Relaxed structures from a DFT study of Al at the Σ5 (310)[001] symmetric tilt grain boundary in fcc Rh

They can include metastable forms and reference structures, such as a clean host or a free molecule. Learned potentials proposed many of the starting structures, and made any amorphous part.

A periodic cell (AlRh151), relaxed in r2SCAN with the first 24 atoms held:
152
Lattice="7.6012 6.0093 0 -7.6012 6.0093 0 0 0 23.541" pbc="T T T"
Rh -1.9 2.79 0.584
Rh 1.9 2.79 0.584
Rh -1.9 8.799 0.584
Rh 1.9 8.799 0.584
Rh 0 0.885 0.99
Rh -3.801 6.894 0.99
Rh 0 6.894 0.99
Rh 3.801 6.894 0.99
Rh -5.701 5.105 1.767
Rh -1.9 5.105 1.767
Rh 1.9 5.105 1.767
Rh 5.701 5.105 1.767
Rh -1.9 2.1 21.774
Rh 1.9 2.1 21.774
Rh -1.9 8.109 21.774
Rh 1.9 8.109 21.774
Rh -3.8 3.89 22.551
Rh 0 3.889 22.551
Rh 3.8 3.89 22.551
Rh 0 9.899 22.551
Rh -5.701 5.795 22.957
Rh -1.9 5.795 22.957
Rh 1.9 5.794 22.957
Rh 5.701 5.795 22.957
Rh -3.801 3.303 2.267
Rh 0 3.303 2.264
Rh 3.801 3.305 2.265
Rh 0 9.312 2.265
Rh -1.899 1.509 2.853
Rh 1.903 1.508 2.853
Rh -1.901 7.518 2.853
Rh 1.901 7.517 2.853
Rh -3.801 5.704 3.482
Rh -0.002 5.705 3.481
Rh 3.8 5.705 3.486
Rh 0 11.714 3.48
Rh -1.899 3.902 4.11
Rh 1.9 3.903 4.11
Rh -1.901 9.912 4.11
Rh 1.899 9.911 4.11
Rh 0.004 2.11 4.683
Rh -3.802 8.119 4.689
Rh -0.005 8.12 4.684
Rh 3.8 8.116 4.684
Rh -5.701 6.328 5.264
Rh -1.902 6.329 5.264
Rh 1.893 6.33 5.265
Rh 5.706 6.331 5.263
Rh -3.801 4.52 5.886
Rh 0 4.518 5.887
Rh 3.799 4.529 5.878
Rh -0.004 10.528 5.887
Rh -1.902 2.711 6.501
Rh 1.901 2.718 6.511
Rh -1.907 8.728 6.512
Rh 1.897 8.721 6.502
Rh -0.006 0.923 7.076
Rh -3.804 6.938 7.086
Rh 0 6.932 7.076
Rh 3.797 6.931 7.085
Rh -5.701 5.138 7.66
Rh -1.905 5.139 7.66
Rh 1.9 5.136 7.665
Rh 5.694 5.137 7.665
Rh -3.803 3.317 8.283
Rh -0.009 3.34 8.289
Rh 3.797 3.327 8.329
Rh 0.003 9.349 8.288
Rh -1.904 1.518 8.91
Rh 1.901 1.522 8.91
Rh -1.911 7.531 8.912
Rh 1.896 7.526 8.911
Rh -3.804 5.725 9.487
Rh -0.016 5.749 9.502
Rh 3.798 5.729 9.514
Rh 0.009 11.757 9.501
Rh -1.915 3.939 10.01
Rh 1.878 3.93 10.014
Rh -1.886 9.94 10.013
Rh 1.908 9.947 10.009
Rh -0.011 2.145 10.755
Al -3.807 8.108 10.815
Rh 3.799 8.148 10.774
Rh 0.007 8.155 10.755
Rh -5.701 6.27 11.198
Rh -1.907 6.271 11.198
Rh 1.888 6.253 11.189
Rh 5.708 6.254 11.189
Rh 1.904 3.156 12.339
Rh -1.911 9.164 12.338
Rh -1.902 3.198 12.357
Rh 1.895 9.206 12.356
Rh -3.807 5.102 12.749
Rh 3.794 5.087 12.73
Rh -0.004 5.095 12.754
Rh -0.008 11.105 12.753
Rh 1.896 6.888 13.546
Rh 5.695 6.888 13.546
Rh -5.705 6.875 13.566
Rh -1.905 6.875 13.566
Rh -0.007 2.681 14.046
Rh -3.804 8.689 14.04
Rh -0.001 8.691 14.046
Rh 3.797 8.695 14.041
Rh -1.904 4.478 14.627
Rh 1.898 4.475 14.611
Rh -1.907 10.484 14.61
Rh 1.895 10.487 14.626
Rh 3.798 6.295 15.249
Rh -0.006 0.285 15.256
Rh -3.804 6.294 15.266
Rh 0 6.294 15.257
Rh -1.902 2.094 15.886
Rh 1.899 2.095 15.888
Rh -1.9 8.105 15.888
Rh 1.899 8.104 15.886
Rh -3.803 3.891 16.461
Rh 0.001 3.891 16.458
Rh 3.798 3.893 16.453
Rh -0.004 9.9 16.457
Rh -5.707 5.684 17.037
Rh -1.902 5.683 17.038
Rh 1.899 5.682 17.032
Rh 5.697 5.681 17.033
Rh -0.004 1.486 17.659
Rh -3.803 7.497 17.661
Rh -0.001 7.495 17.66
Rh 3.798 7.494 17.654
Rh -1.902 3.298 18.281
Rh 1.899 3.298 18.28
Rh -1.901 9.308 18.281
Rh 1.899 9.307 18.281
Rh -3.803 5.091 18.857
Rh -0.001 5.09 18.857
Rh 3.798 5.089 18.856
Rh -0.004 11.099 18.857
Rh -5.705 6.888 19.433
Rh -1.903 6.888 19.433
Rh 1.897 6.886 19.43
Rh 5.697 6.886 19.43
Rh -0.002 2.685 20.059
Rh -3.802 8.694 20.06
Rh -0.001 8.694 20.06
Rh 3.799 8.694 20.058
Rh -1.901 4.503 20.689
Rh 1.901 4.502 20.689
Rh -1.901 10.512 20.689
Rh 1.9 10.512 20.689
Rh -0.001 0.29 21.274
Rh -3.801 6.299 21.274
Rh 0 6.299 21.275
Rh 3.8 6.298 21.274

A periodic cell (Rh152), relaxed in r2SCAN with the first 24 atoms held:
152
Lattice="7.6012 6.0093 0 -7.6012 6.0093 0 0 0 23.541" pbc="T T T"
Rh -1.9 2.79 0.584
Rh 1.9 2.79 0.584
Rh -1.9 8.799 0.584
Rh 1.9 8.799 0.584
Rh 0 0.885 0.99
Rh -3.801 6.894 0.99
Rh 0 6.894 0.99
Rh 3.801 6.894 0.99
Rh -5.701 5.105 1.767
Rh -1.9 5.105 1.767
Rh 1.9 5.105 1.767
Rh 5.701 5.105 1.767
Rh -1.9 2.1 21.774
Rh 1.9 2.1 21.774
Rh -1.9 8.109 21.774
Rh 1.9 8.109 21.774
Rh -3.8 3.89 22.551
Rh 0 3.889 22.551
Rh 3.8 3.89 22.551
Rh 0 9.899 22.551
Rh -5.701 5.795 22.957
Rh -1.9 5.795 22.957
Rh 1.9 5.794 22.957
Rh 5.701 5.795 22.957
Rh -3.801 3.298 2.267
Rh 0 3.298 2.268
Rh 3.801 3.298 2.267
Rh 0 9.307 2.268
Rh -1.899 1.503 2.853
Rh 1.901 1.503 2.853
Rh -1.899 7.512 2.853
Rh 1.902 7.512 2.853
Rh -3.801 5.696 3.483
Rh -0.001 5.697 3.483
Rh 3.8 5.696 3.483
Rh -0.001 11.706 3.483
Rh -1.901 3.892 4.111
Rh 1.9 3.892 4.111
Rh -1.901 9.902 4.111
Rh 1.9 9.902 4.111
Rh 0 2.096 4.687
Rh -3.8 8.105 4.687
Rh 0 8.105 4.687
Rh 3.801 8.105 4.687
Rh -5.702 6.315 5.263
Rh -1.901 6.315 5.263
Rh 1.9 6.315 5.263
Rh 5.7 6.315 5.264
Rh -3.802 4.505 5.886
Rh -0.002 4.505 5.886
Rh 3.799 4.505 5.886
Rh -0.002 10.514 5.886
Rh -1.903 2.695 6.508
Rh 1.898 2.695 6.508
Rh -1.903 8.704 6.508
Rh 1.898 8.704 6.508
Rh -0.004 0.905 7.085
Rh -3.804 6.914 7.085
Rh -0.004 6.914 7.085
Rh 3.797 6.914 7.085
Rh -5.704 5.118 7.661
Rh -1.903 5.118 7.661
Rh 1.898 5.118 7.661
Rh 5.698 5.118 7.661
Rh -3.803 3.313 8.289
Rh -0.003 3.313 8.289
Rh 3.798 3.313 8.289
Rh -0.003 9.322 8.289
Rh 1.896 1.498 8.918
Rh -1.905 7.507 8.918
Rh 1.896 7.508 8.918
Rh 5.696 7.508 8.918
Rh -3.804 5.712 9.504
Rh -0.004 5.712 9.505
Rh 3.797 5.711 9.505
Rh -0.004 11.721 9.505
Rh -1.904 3.905 10.003
Rh 1.897 3.905 10.004
Rh -1.904 9.915 10.003
Rh 1.896 9.915 10.004
Rh -0.002 2.116 10.785
Rh -3.803 8.126 10.785
Rh -0.003 8.126 10.786
Rh 3.798 8.125 10.785
Rh -5.704 6.222 11.187
Rh -1.904 6.223 11.187
Rh 1.897 6.222 11.187
Rh 5.697 6.223 11.187
Rh -1.904 3.217 12.355
Rh 1.897 3.217 12.355
Rh -1.904 9.226 12.355
Rh 1.897 9.226 12.355
Rh -3.808 5.121 12.757
Rh -0.006 5.121 12.757
Rh 3.793 5.121 12.758
Rh -0.006 11.13 12.758
Rh -5.706 6.911 13.539
Rh -1.905 6.911 13.538
Rh 1.895 6.911 13.539
Rh 5.696 6.911 13.538
Rh -0.004 2.708 14.038
Rh -3.804 8.717 14.038
Rh -0.004 8.717 14.038
Rh 3.797 8.717 14.038
Rh -1.905 4.503 14.623
Rh 1.896 4.503 14.623
Rh 5.696 4.504 14.624
Rh 1.896 10.513 14.623
Rh -0.003 0.309 15.252
Rh -3.804 6.319 15.252
Rh -0.003 6.319 15.252
Rh 3.798 6.319 15.252
Rh -1.901 2.115 15.881
Rh 1.899 2.115 15.882
Rh -1.901 8.124 15.882
Rh 1.899 8.124 15.882
Rh -3.803 3.91 16.456
Rh -0.002 3.91 16.456
Rh 3.799 3.91 16.456
Rh -0.002 9.919 16.456
Rh -5.704 5.701 17.033
Rh -1.904 5.701 17.033
Rh 1.897 5.701 17.033
Rh 5.697 5.701 17.033
Rh -0.002 1.501 17.656
Rh -3.803 7.51 17.656
Rh -0.002 7.51 17.656
Rh 3.798 7.511 17.656
Rh -1.902 3.311 18.278
Rh 1.899 3.311 18.278
Rh -1.902 9.32 18.278
Rh 1.899 9.32 18.278
Rh -3.803 5.102 18.855
Rh -0.003 5.102 18.855
Rh 3.798 5.102 18.855
Rh -0.003 11.111 18.855
Rh -5.705 6.897 19.43
Rh -1.904 6.897 19.43
Rh 1.897 6.897 19.43
Rh 5.697 6.897 19.43
Rh -0.002 2.693 20.059
Rh -3.803 8.702 20.059
Rh -0.002 8.702 20.059
Rh 3.799 8.702 20.059
Rh -5.701 4.508 20.688
Rh -1.901 4.508 20.688
Rh 1.9 4.508 20.688
Rh 5.701 4.508 20.688
Rh -0.001 0.294 21.273
Rh -3.801 6.303 21.273
Rh -0.001 6.303 21.273
Rh 3.8 6.303 21.273

A slab (AlRh152), relaxed in r2SCAN with the first 24 atoms held:
153
Lattice="7.6012 6.0093 0 -7.6012 6.0093 0 0 0 35.29" pbc="T T F"
Rh -1.902 2.07 15.888
Rh 1.899 2.069 15.888
Rh -1.902 8.079 15.888
Rh 1.899 8.079 15.888
Rh -3.802 3.863 16.633
Rh -0.002 3.863 16.633
Rh 3.799 3.863 16.633
Rh -0.002 9.872 16.633
Rh -5.702 5.768 17.058
Rh -1.902 5.768 17.058
Rh 1.899 5.768 17.058
Rh 5.699 5.768 17.058
Rh -1.902 2.848 18.229
Rh 1.899 2.848 18.229
Rh -1.902 8.857 18.229
Rh 1.899 8.857 18.229
Rh -0.002 0.94 18.611
Rh -3.802 6.949 18.611
Rh -0.002 6.949 18.611
Rh 3.799 6.949 18.611
Rh -5.702 5.164 19.42
Rh -1.902 5.164 19.42
Rh 1.899 5.164 19.42
Rh 5.699 5.164 19.42
Al -0.006 1.431 6.054
Rh -1.858 3.267 6.448
Rh 1.847 3.268 6.448
Rh -1.91 9.28 6.488
Rh 1.899 9.281 6.486
Rh -3.79 5.039 7.037
Rh 3.781 5.04 7.036
Rh -0.005 5.081 7.05
Rh -0.006 11.07 6.998
Rh -5.67 6.852 7.553
Rh -1.909 6.87 7.573
Rh 1.899 6.87 7.576
Rh 5.659 6.852 7.553
Rh -3.826 8.658 8.098
Rh -0.005 8.651 8.125
Rh 3.813 8.658 8.098
Rh -0.005 2.708 8.202
Rh -1.907 10.5 8.745
Rh 1.896 10.499 8.743
Rh -1.909 4.493 8.762
Rh 1.9 4.494 8.761
Rh -0.004 0.293 9.355
Rh -3.793 6.306 9.371
Rh -0.003 6.3 9.366
Rh 3.784 6.306 9.373
Rh -1.904 8.087 9.945
Rh 1.896 8.088 9.945
Rh -1.905 2.073 9.96
Rh 1.898 2.074 9.959
Rh -0.004 9.892 10.545
Rh -3.802 3.876 10.551
Rh -0.005 3.894 10.589
Rh 3.794 3.875 10.551
Rh -5.702 5.673 11.134
Rh 5.696 5.672 11.133
Rh -1.9 5.675 11.151
Rh 1.893 5.676 11.152
Rh -0.004 1.468 11.757
Rh -3.802 7.479 11.762
Rh -0.003 7.488 11.763
Rh 3.795 7.479 11.762
Rh -1.905 3.265 12.37
Rh 1.9 3.265 12.37
Rh -1.903 9.274 12.358
Rh 1.898 9.274 12.359
Rh -3.806 5.067 12.95
Rh 3.8 5.067 12.95
Rh -0.003 11.075 12.947
Rh -0.002 5.071 12.964
Rh -5.706 6.867 13.542
Rh -1.902 6.867 13.542
Rh 1.895 6.866 13.542
Rh 5.698 6.867 13.542
Rh -0.003 2.661 14.162
Rh -3.801 8.67 14.161
Rh -0.003 8.674 14.166
Rh 3.795 8.671 14.161
Rh -1.902 4.473 14.782
Rh 1.899 4.472 14.782
Rh -1.902 10.483 14.779
Rh 1.899 10.483 14.779
Rh -0.002 0.261 15.37
Rh -3.803 6.269 15.372
Rh -0.002 6.274 15.377
Rh 3.8 6.27 15.372
Rh -3.802 3.355 19.916
Rh -0.001 3.355 19.916
Rh 3.8 3.354 19.916
Rh -0.001 9.364 19.916
Rh -1.902 1.558 20.496
Rh 1.899 1.558 20.496
Rh -1.902 7.567 20.497
Rh 1.899 7.567 20.497
Rh -3.803 5.757 21.126
Rh -0.003 5.756 21.126
Rh 3.798 5.757 21.126
Rh -0.003 11.766 21.126
Rh -1.904 3.95 21.747
Rh 1.897 3.951 21.747
Rh -1.904 9.96 21.747
Rh 1.897 9.96 21.747
Rh -0.003 2.149 22.332
Rh -3.804 8.158 22.332
Rh -0.003 8.158 22.332
Rh 3.798 8.158 22.332
Rh -5.703 6.358 22.924
Rh -1.903 6.357 22.924
Rh 1.898 6.357 22.924
Rh 5.699 6.357 22.924
Rh -3.804 4.563 23.525
Rh -0.003 4.563 23.525
Rh 3.797 4.563 23.525
Rh -0.003 10.573 23.525
Rh -1.903 2.756 24.144
Rh 1.897 2.756 24.144
Rh -1.903 8.765 24.144
Rh 1.897 8.765 24.144
Rh -0.004 0.964 24.729
Rh -3.805 6.973 24.729
Rh -0.004 6.973 24.729
Rh 3.797 6.973 24.729
Rh -5.705 5.168 25.338
Rh -1.904 5.168 25.339
Rh 1.897 5.168 25.339
Rh 5.697 5.168 25.338
Rh -3.805 3.393 25.92
Rh -0.004 3.393 25.92
Rh 3.797 3.393 25.92
Rh -0.004 9.402 25.919
Rh -1.906 1.575 26.526
Rh 1.895 1.575 26.526
Rh -1.906 7.584 26.526
Rh 1.895 7.584 26.526
Rh -3.806 5.743 27.165
Rh -0.006 5.743 27.165
Rh 3.795 5.743 27.165
Rh -0.006 11.752 27.165
Rh -1.905 3.952 27.711
Rh 1.896 3.952 27.711
Rh -1.905 9.961 27.711
Rh 1.896 9.961 27.711
Rh -0.005 2.139 28.242
Rh -3.806 8.148 28.242
Rh -0.005 8.148 28.242
Rh 3.796 8.148 28.242
Rh -5.706 6.382 28.79
Rh -1.905 6.382 28.79
Rh 1.895 6.382 28.79
Rh 5.696 6.382 28.79

A slab (AlRh151), relaxed in r2SCAN with the first 24 atoms held:
152
Lattice="7.6012 6.0093 0 -7.6012 6.0093 0 0 0 35.29" pbc="T T F"
Rh -1.902 2.07 15.888
Rh 1.899 2.069 15.888
Rh -1.902 8.079 15.888
Rh 1.899 8.079 15.888
Rh -3.802 3.863 16.633
Rh -0.002 3.863 16.633
Rh 3.799 3.863 16.633
Rh -0.002 9.872 16.633
Rh -5.702 5.768 17.058
Rh -1.902 5.768 17.058
Rh 1.899 5.768 17.058
Rh 5.699 5.768 17.058
Rh -1.902 2.848 18.229
Rh 1.899 2.848 18.229
Rh -1.902 8.857 18.229
Rh 1.899 8.857 18.229
Rh -0.002 0.94 18.611
Rh -3.802 6.949 18.611
Rh -0.002 6.949 18.611
Rh 3.799 6.949 18.611
Rh -5.702 5.164 19.42
Rh -1.902 5.164 19.42
Rh 1.899 5.164 19.42
Rh 5.699 5.164 19.42
Rh -1.906 3.286 6.496
Rh 1.895 3.286 6.496
Rh -1.906 9.295 6.496
Rh 1.895 9.295 6.496
Rh -3.806 5.052 7.044
Rh -0.005 5.051 7.044
Rh 3.796 5.052 7.044
Rh -0.005 11.061 7.044
Rh -5.705 6.865 7.575
Rh -1.905 6.865 7.575
Rh 1.896 6.865 7.575
Rh 5.697 6.865 7.575
Rh -0.006 2.647 8.121
Rh -3.806 8.656 8.121
Rh -0.005 8.656 8.121
Rh 3.795 8.656 8.121
Rh -1.906 4.489 8.76
Rh 1.895 4.489 8.76
Rh -1.906 10.498 8.76
Rh 1.895 10.498 8.76
Rh -0.004 0.297 9.366
Rh -3.805 6.307 9.366
Rh -0.004 6.307 9.366
Rh 3.797 6.307 9.366
Rh -1.904 2.072 9.948
Rh 1.897 2.072 9.948
Rh -1.904 8.082 9.947
Rh 1.897 8.082 9.948
Rh -3.805 3.878 10.557
Rh -0.004 3.878 10.557
Rh 3.797 3.878 10.557
Rh -0.004 9.887 10.557
Rh -5.704 5.67 11.142
Rh -1.903 5.67 11.142
Rh 1.897 5.67 11.142
Rh 5.698 5.67 11.142
Rh -0.003 1.468 11.762
Rh -3.804 7.478 11.762
Rh -0.003 7.478 11.762
Rh 3.797 7.478 11.762
Rh -1.903 3.261 12.361
Rh 1.898 3.261 12.362
Rh -1.903 9.27 12.361
Rh 1.898 9.27 12.361
Rh -3.804 5.065 12.951
Rh -0.003 5.065 12.951
Rh 3.798 5.065 12.951
Rh -0.003 11.075 12.951
Rh -5.704 6.866 13.544
Rh -1.904 6.866 13.544
Rh 1.897 6.866 13.544
Rh 5.697 6.866 13.544
Rh -0.003 2.66 14.162
Rh -3.803 8.67 14.162
Rh -0.003 8.67 14.162
Rh 3.798 8.67 14.161
Rh -1.902 4.472 14.779
Rh 1.899 4.472 14.78
Rh -1.902 10.482 14.779
Rh 1.899 10.482 14.779
Rh -0.001 0.26 15.372
Rh -3.802 6.27 15.372
Rh -0.001 6.27 15.372
Rh 3.799 6.269 15.372
Rh -3.802 3.356 19.916
Rh -0.001 3.356 19.915
Rh 3.798 3.354 19.915
Rh 0.001 9.363 19.915
Rh -1.902 1.56 20.495
Rh 1.897 1.557 20.495
Rh -1.902 7.57 20.496
Rh 1.901 7.566 20.496
Rh -3.802 5.756 21.125
Rh -0.004 5.756 21.125
Rh 3.801 5.754 21.127
Rh -0.006 11.764 21.126
Rh -1.904 3.949 21.747
Rh 1.895 3.949 21.746
Rh 1.898 9.958 21.747
Rh -1.904 9.958 21.757
Rh -0.001 2.149 22.333
Rh -3.806 8.159 22.33
Rh 0 8.159 22.329
Rh 3.796 8.158 22.333
Rh -5.7 6.36 22.919
Rh -1.904 6.357 22.924
Rh 1.894 6.36 22.92
Rh 5.698 6.36 22.926
Rh -3.805 4.561 23.527
Rh -0.002 4.562 23.528
Rh 3.79 4.565 23.53
Rh 0.004 10.576 23.529
Rh -1.903 2.755 24.145
Rh -1.904 8.779 24.115
Rh 1.902 2.748 24.151
Rh 1.892 8.758 24.152
Rh -0.001 0.965 24.728
Rh -3.799 6.968 24.729
Rh -0.01 6.968 24.729
Rh 3.794 6.975 24.728
Rh -5.711 5.165 25.32
Rh -1.904 5.169 25.349
Rh 1.904 5.165 25.321
Rh 5.697 5.164 25.342
Rh -3.8 3.394 25.927
Rh -0.009 3.395 25.928
Rh 3.799 3.38 25.933
Rh -0.006 9.391 25.932
Rh -1.904 1.555 26.517
Rh 1.907 1.573 26.538
Rh -1.905 7.604 26.505
Rh 1.882 7.582 26.538
Rh -3.811 5.735 27.177
Rh -0.004 5.737 27.179
Rh 3.792 5.739 27.159
Rh -0.001 11.748 27.159
Rh -1.907 3.94 27.704
Rh 1.883 3.951 27.711
Rh -1.904 9.963 27.704
Rh 1.908 9.958 27.711
Rh 0 2.126 28.241
Rh 3.79 8.135 28.24
Rh -3.788 8.132 28.278
Rh -0.023 8.135 28.278
Al -1.908 6.359 28.689
Rh -5.712 6.368 28.79
Rh 1.902 6.37 28.79
Rh 5.696 6.382 28.79

A slab (AlRh151), relaxed in r2SCAN with the first 24 atoms held:
152
Lattice="7.6012 6.0093 0 -7.6012 6.0093 0 0 0 35.29" pbc="T T F"
Rh -1.902 2.07 15.888
Rh 1.899 2.069 15.888
Rh -1.902 8.079 15.888
Rh 1.899 8.079 15.888
Rh -3.802 3.863 16.633
Rh -0.002 3.863 16.633
Rh 3.799 3.863 16.633
Rh -0.002 9.872 16.633
Rh -5.702 5.768 17.058
Rh -1.902 5.768 17.058
Rh 1.899 5.768 17.058
Rh 5.699 5.768 17.058
Rh -1.902 2.848 18.229
Rh 1.899 2.848 18.229
Rh -1.902 8.857 18.229
Rh 1.899 8.857 18.229
Rh -0.002 0.94 18.611
Rh -3.802 6.949 18.611
Rh -0.002 6.949 18.611
Rh 3.799 6.949 18.611
Rh -5.702 5.164 19.42
Rh -1.902 5.164 19.42
Rh 1.899 5.164 19.42
Rh 5.699 5.164 19.42
Rh -1.905 3.292 6.494
Rh 1.895 3.292 6.494
Rh -1.905 9.301 6.494
Rh 1.895 9.301 6.494
Rh -3.805 5.057 7.042
Rh -0.005 5.057 7.042
Rh 3.796 5.057 7.042
Rh -0.005 11.066 7.042
Rh -5.705 6.87 7.572
Rh -1.904 6.87 7.572
Rh 1.896 6.87 7.572
Rh 5.697 6.87 7.572
Rh -0.005 2.652 8.119
Rh -3.806 8.662 8.119
Rh -0.005 8.662 8.119
Rh 3.795 8.662 8.119
Rh -1.905 4.494 8.758
Rh 1.895 4.494 8.758
Rh -1.905 10.503 8.758
Rh 1.895 10.503 8.758
Rh -0.004 0.302 9.364
Rh -3.804 6.312 9.365
Rh -0.004 6.312 9.364
Rh 3.797 6.312 9.364
Rh -1.904 2.077 9.946
Rh 1.897 2.077 9.946
Rh -1.904 8.087 9.946
Rh 1.897 8.087 9.946
Rh -3.804 3.882 10.555
Rh -0.004 3.882 10.555
Rh 3.797 3.882 10.555
Rh -0.004 9.892 10.555
Rh -5.704 5.675 11.141
Rh -1.903 5.675 11.141
Rh 1.897 5.675 11.141
Rh 5.698 5.675 11.141
Rh -0.003 1.472 11.761
Rh -3.804 7.481 11.761
Rh -0.003 7.481 11.761
Rh 3.798 7.481 11.761
Rh -1.902 3.264 12.361
Rh 1.898 3.264 12.361
Rh -1.902 9.274 12.361
Rh 1.898 9.274 12.361
Rh -3.803 5.068 12.95
Rh -0.003 5.069 12.95
Rh 3.798 5.068 12.95
Rh -0.003 11.078 12.95
Rh -5.704 6.869 13.543
Rh -1.903 6.869 13.543
Rh 1.897 6.869 13.543
Rh 5.698 6.869 13.543
Rh -0.003 2.663 14.161
Rh -3.803 8.672 14.161
Rh -0.003 8.672 14.161
Rh 3.798 8.672 14.161
Rh -1.902 4.474 14.779
Rh 1.899 4.473 14.779
Rh -1.902 10.483 14.779
Rh 1.899 10.483 14.779
Rh -0.001 0.261 15.372
Rh -3.802 6.271 15.371
Rh -0.001 6.271 15.372
Rh 3.8 6.271 15.372
Rh -3.802 3.353 19.924
Rh -0.001 3.354 19.917
Rh 3.799 3.356 19.917
Rh -0.001 9.364 19.916
Rh -1.901 1.559 20.499
Rh 1.899 1.559 20.497
Rh -1.902 7.569 20.498
Rh 1.898 7.568 20.499
Rh -3.804 5.757 21.124
Rh -0.003 5.758 21.124
Rh 3.798 5.756 21.129
Rh -0.003 11.767 21.125
Rh -1.897 3.955 21.751
Rh 1.896 3.95 21.75
Rh -1.903 9.96 21.751
Rh 1.89 9.963 21.752
Rh -0.006 2.147 22.337
Rh -3.803 8.159 22.336
Rh 0 8.156 22.337
Rh 3.798 8.172 22.317
Rh -5.704 6.359 22.924
Rh -1.903 6.358 22.923
Rh 1.901 6.359 22.929
Rh 5.695 6.358 22.93
Rh -3.804 4.57 23.532
Rh -0.009 4.562 23.524
Rh 3.797 4.559 23.534
Rh 0.003 10.571 23.524
Rh -1.908 2.753 24.148
Rh 1.898 2.753 24.148
Rh -1.905 8.762 24.148
Rh 1.9 8.761 24.148
Rh -0.003 0.966 24.733
Rh -3.805 6.968 24.729
Rh -0.005 6.976 24.734
Rh 3.797 6.96 24.736
Rh -5.708 5.16 25.343
Rh -1.901 5.161 25.341
Rh 1.893 5.164 25.333
Rh 5.699 5.164 25.333
Rh -3.805 3.384 25.928
Rh 0.004 3.391 25.925
Rh 3.796 3.397 25.949
Rh -0.013 9.399 25.926
Rh -1.919 1.559 26.528
Rh 1.887 1.574 26.531
Rh -1.898 7.582 26.532
Rh 1.91 7.568 26.525
Al 3.794 5.753 27.125
Rh -3.805 5.746 27.161
Rh 0.008 5.735 27.174
Rh -0.018 11.745 27.173
Rh -1.9 3.946 27.715
Rh 1.897 3.961 27.731
Rh -1.905 9.971 27.728
Rh 1.893 9.955 27.718
Rh -0.029 2.125 28.247
Rh -3.805 8.143 28.247
Rh 0.02 8.134 28.246
Rh 3.795 8.142 28.246
Rh 1.989 6.339 28.775
Rh 5.6 6.336 28.774
Rh -5.71 6.376 28.784
Rh -1.901 6.374 28.786
